Relaxed crystal structures

TiO(NO3)2 (Cmc21), relaxed in r2SCAN+rVV10:
{"group": "Cmc2_1", "cell": {"a": 13.273, "b": 5.418, "c": 6.673}, "sites": [["Ti", "4a", 0, 0.017, 0.018], ["O", "4a", 0, 0.1442, 0.2572], ["O", "8b", 0.107, 0.7634, 0.0878], ["O", "8b", 0.1074, 0.7485, 0.4195], ["N", "8b", 0.1484, 0.6931, 0.2515], ["O", "8b", 0.2236, 0.5726, 0.2477]]}

CsTiO(NO3)3 (P21), relaxed in r2SCAN+rVV10:
{"group": "P2_1", "cell": {"a": 8.208, "b": 7.231, "c": 9.438, "beta": 126.66}, "sites": [["Cs", "2a", 0.6752, 0.75, 0.3423], ["Ti", "2a", 0.0142, 0.2587, -0.0035], ["O", "2a", 0.1892, 0.2072, 0.9033], ["O", "2a", 0.2301, 0.8032, 0.9791], ["N", "2a", 0.3494, 0.1621, 0.0565], ["O", "2a", 0.3275, 0.1788, 0.1783], ["O", "2a", 0.5014, 0.1072, 1.0788], ["O", "2a", 0.2119, 0.7796, 0.2626], ["O", "2a", 1.0696, 0.2466, 0.2496], ["N", "2a", -0.111, 0.295, 0.1891], ["O", "2a", 0.1608, -0.1688, 0.7171], ["O", "2a", 0.9446, 0.9974, 0.9771], ["O", "2a", 0.8359, 0.1309, 0.5635], ["N", "2a", 0.7379, 0.1451, 0.6222], ["O", "2a", 0.593, 0.0472, 0.578]]}

CsTiO(NO3)3 (P21), relaxed in r2SCAN:
{"group": "P2_1", "cell": {"a": 8.614, "b": 7.3, "c": 9.551, "beta": 125.94}, "sites": [["Cs", "2a", 0.6577, 0.75, 0.3338], ["Ti", "2a", 0.0111, 0.2321, -0.002], ["O", "2a", 0.1722, 0.189, 0.895], ["O", "2a", 0.2138, 0.7676, 0.9655], ["N", "2a", 0.3254, 0.1458, 0.0424], ["O", "2a", 0.3073, 0.1542, 0.1652], ["O", "2a", 0.471, 0.1003, 0.0611], ["O", "2a", 0.2119, 0.7511, 0.2526], ["O", "2a", 0.073, 0.2112, 0.2505], ["N", "2a", 0.9025, 0.2518, 0.1986], ["O", "2a", 0.1416, 0.7737, 0.704], ["O", "2a", 0.9518, 0.9674, 0.9771], ["O", "2a", 0.8326, 0.096, 0.5782], ["N", "2a", 0.7364, 0.1191, 0.6327], ["O", "2a", 0.5913, 0.0321, 0.5843]]}

LaTiSiO4N (Cc), relaxed in r2SCAN+rVV10:
{"group": "Cc", "cell": {"a": 6.683, "b": 8.982, "c": 7.078, "beta": 111.97}, "sites": [["La", "4a", 0, 0.1724, 0.25], ["Ti", "4a", 0.4967, -0.0062, 0.499], ["Si", "4a", -0.0051, 0.1821, 0.757], ["N", "4a", 0.4812, 0.0735, 0.7569], ["O", "4a", 0.1682, 0.0733, 0.9254], ["O", "4a", 0.8146, 0.072, 0.596], ["O", "4a", 0.3941, 0.2114, 0.3876], ["O", "4a", 0.5964, 0.2141, 0.124]]}

KTiO(NO3)3 (P21), relaxed in r2SCAN+rVV10:
{"group": "P2_1", "cell": {"a": 7.405, "b": 7.262, "c": 9.226, "beta": 127.38}, "sites": [["K", "2a", 0.6701, 0.75, 0.3482], ["Ti", "2a", 0.0437, 0.3013, 0.0085], ["O", "2a", 0.2403, 0.2225, 0.9186], ["O", "2a", 0.2289, 0.8395, 0.9692], ["N", "2a", 0.4086, 0.17, 0.079], ["O", "2a", 0.3833, 0.2115, 0.2003], ["O", "2a", 0.5685, 0.0865, 0.1106], ["O", "2a", 0.2221, 0.7904, 0.2609], ["O", "2a", 0.1129, 0.3136, 0.2696], ["N", "2a", 0.9069, 0.3458, 0.2037], ["O", "2a", 0.1499, 0.8808, 0.7011], ["O", "2a", 0.9406, 0.0368, 0.995], ["O", "2a", 0.9167, 0.4511, 0.6257], ["N", "2a", 0.7521, 0.411, 0.6206], ["O", "2a", 0.4393, 0.9732, 0.4902]]}

RbTiO(NO3)3 (P21), relaxed in r2SCAN+rVV10:
{"group": "P2_1", "cell": {"a": 8.152, "b": 7.23, "c": 9.156, "beta": 127.49}, "sites": [["Rb", "2a", 0.652, 0.75, 0.3269], ["Ti", "2a", 0.0173, 0.2321, 0.9987], ["O", "2a", 0.182, 0.1876, 0.8883], ["O", "2a", 0.2172, 0.7765, 0.9634], ["N", "2a", 0.3472, 0.1356, 0.0436], ["O", "2a", 0.3342, 0.145, 0.1749], ["O", "2a", 0.4973, 0.0802, 0.0604], ["O", "2a", 0.2256, 0.7546, 0.267], ["O", "2a", 0.0914, 0.2123, 0.2675], ["N", "2a", 0.9108, 0.2614, 0.2114], ["O", "2a", 0.1316, 0.7921, 0.6858], ["O", "2a", 0.9412, 0.9702, 0.9737], ["O", "2a", 0.8073, 0.0874, 0.5536], ["N", "2a", 0.7126, 0.1152, 0.6155], ["O", "2a", 0.5614, 0.0269, 0.5734]]}

TiO(NO3)2 (P21/m), relaxed in r2SCAN+rVV10:
{"group": "P2_1/m", "cell": {"a": 7.776, "b": 3.736, "c": 8.604, "beta": 106.13}, "sites": [["Ti", "2e", 0.1509, 0.25, 0.4788], ["N", "2e", 0.1434, 0.25, 0.1837], ["N", "2e", 0.3985, 0.25, 0.7402], ["O", "2e", 0.0017, 0.25, 0.231], ["O", "2e", 0.1488, 0.25, 0.0473], ["O", "2e", 0.2327, 0.25, 0.7352], ["O", "2e", 0.2862, 0.25, 0.3071], ["O", "2e", 0.418, 0.25, 0.5944], ["O", "2e", 0.5198, 0.25, 0.8596], ["O", "2e", 0.8962, 0.25, 0.5147]]}

RbTiO(NO3)3 (P21), relaxed in r2SCAN+rVV10:
{"group": "P2_1", "cell": {"a": 8.152, "b": 7.281, "c": 8.866, "beta": 125.46}, "sites": [["Rb", "2a", 0.6494, 0.75, 0.324], ["Ti", "2a", -0.0046, 0.2067, 0.9977], ["O", "2a", 0.1763, 0.1913, 0.894], ["O", "2a", 0.2328, 0.7898, 0.9686], ["N", "2a", 0.3366, 0.1505, 0.0529], ["O", "2a", 0.3139, 0.153, 0.1827], ["O", "2a", 0.4923, 0.1101, 0.0738], ["O", "2a", 0.2284, 0.7515, 0.2684], ["O", "2a", 0.0595, 0.223, 0.2692], ["N", "2a", 0.8855, 0.288, 0.2088], ["O", "2a", 0.1597, 0.8433, 0.6925], ["O", "2a", 0.9445, 0.973, 0.975], ["O", "2a", 0.8053, 0.0917, 0.5426], ["N", "2a", 0.7136, 0.1141, 0.6116], ["O", "2a", 0.5697, 0.0216, 0.5757]]}

KTiO(NO3)3 (P21), relaxed in r2SCAN+rVV10:
{"group": "P2_1", "cell": {"a": 8.136, "b": 7.241, "c": 8.864, "beta": 127.67}, "sites": [["K", "2a", 0.6302, 0.75, 0.3136], ["Ti", "2a", 0.0191, 0.2142, 1.001], ["O", "2a", 0.1757, 0.1753, 0.8756], ["O", "2a", 0.2061, 0.7571, 0.9483], ["N", "2a", 0.342, 0.1181, 0.0324], ["O", "2a", 0.3345, 0.1216, 0.1716], ["O", "2a", 0.4901, 0.0629, 0.045], ["O", "2a", 0.2339, 0.7381, 0.2697], ["O", "2a", 0.1062, 0.1877, 0.2827], ["N", "2a", 0.9277, 0.2371, 0.2319], ["O", "2a", 0.1076, 0.7636, 0.6565], ["O", "2a", 0.9399, 0.9513, 0.9714], ["O", "2a", 0.7859, 0.0541, 0.5469], ["N", "2a", 0.6955, 0.0946, 0.6126], ["O", "2a", 0.5415, 0.0155, 0.5745]]}

RbTiO(NO3)3 (P21), relaxed in r2SCAN+rVV10:
{"group": "P2_1", "cell": {"a": 7.762, "b": 7.377, "c": 8.08, "beta": 115.85}, "sites": [["Rb", "2a", 0.6817, 0.75, 0.378], ["Ti", "2a", 0.0019, 0.2254, 0.0066], ["O", "2a", 0.2464, 0.1998, 0.9484], ["O", "2a", 0.2651, 0.8019, 0.9936], ["N", "2a", 0.3571, 0.1517, 0.1135], ["O", "2a", 0.2796, 0.1718, 0.2229], ["O", "2a", 0.5139, 0.0899, 0.1585], ["O", "2a", 0.1358, 0.7824, 0.2634], ["O", "2a", 0.9805, 0.2529, 0.2579], ["N", "2a", 0.8093, 0.3145, 0.1816], ["O", "2a", 0.2704, 0.8793, 0.7343], ["O", "2a", 0.9497, 0.9973, 0.972], ["O", "2a", 0.9083, 0.0935, 0.5515], ["N", "2a", 0.8037, 0.1463, 0.6191], ["O", "2a", 0.6448, 0.083, 0.5816]]}

RbTiO(NO3)3 (P21/c), relaxed in r2SCAN+rVV10:
{"group": "P2_1/c", "cell": {"a": 7.898, "b": 7.318, "c": 16.092, "beta": 113.04}, "sites": [["Rb", "4e", 0.6958, 0.2849, 0.4439], ["Ti", "4e", 0.0085, 0.7538, 0.2562], ["O", "4e", 0.2315, 0.6825, 0.2175], ["O", "4e", 0.2542, 0.2863, 0.2338], ["N", "4e", 0.3446, 0.6597, 0.2995], ["O", "4e", 0.2792, 0.7157, 0.3563], ["O", "4e", 0.4924, 0.5898, 0.32], ["O", "4e", 0.1511, 0.1926, 0.3729], ["O", "4e", 0.9937, 0.8068, 0.3834], ["N", "4e", 0.8183, 0.8261, 0.3499], ["O", "4e", 0.2667, 0.3792, 0.107], ["O", "4e", 0.9823, 0.4825, 0.2679], ["O", "4e", 0.9221, 0.8832, 0.0418], ["N", "4e", 0.803, 0.8188, 0.0641], ["O", "4e", 0.6404, 0.8627, 0.0294]]}

RbTiO(NO3)3 (P21), relaxed in r2SCAN+rVV10:
{"group": "P2_1", "cell": {"a": 7.536, "b": 7.254, "c": 9.442, "beta": 127.31}, "sites": [["Rb", "2a", 0.6747, 0.75, 0.3463], ["Ti", "2a", 0.0421, 0.3011, 0.0086], ["O", "2a", 0.2335, 0.2246, 0.9202], ["O", "2a", 0.2256, 0.8409, 0.9681], ["N", "2a", 0.402, 0.175, 0.0765], ["O", "2a", 0.3788, 0.2153, 0.1963], ["O", "2a", 0.5603, 0.0954, 0.1056], ["O", "2a", 0.2165, 0.7865, 0.2544], ["O", "2a", 0.1108, 0.314, 0.2637], ["N", "2a", 0.9089, 0.3466, 0.2006], ["O", "2a", 0.1455, 0.8815, 0.7053], ["O", "2a", 0.9439, 0.037, 0.9977], ["O", "2a", 0.9126, 0.4426, 0.6267], ["N", "2a", 0.7539, 0.4043, 0.6264], ["O", "2a", 0.435, 0.9652, 0.4805]]}
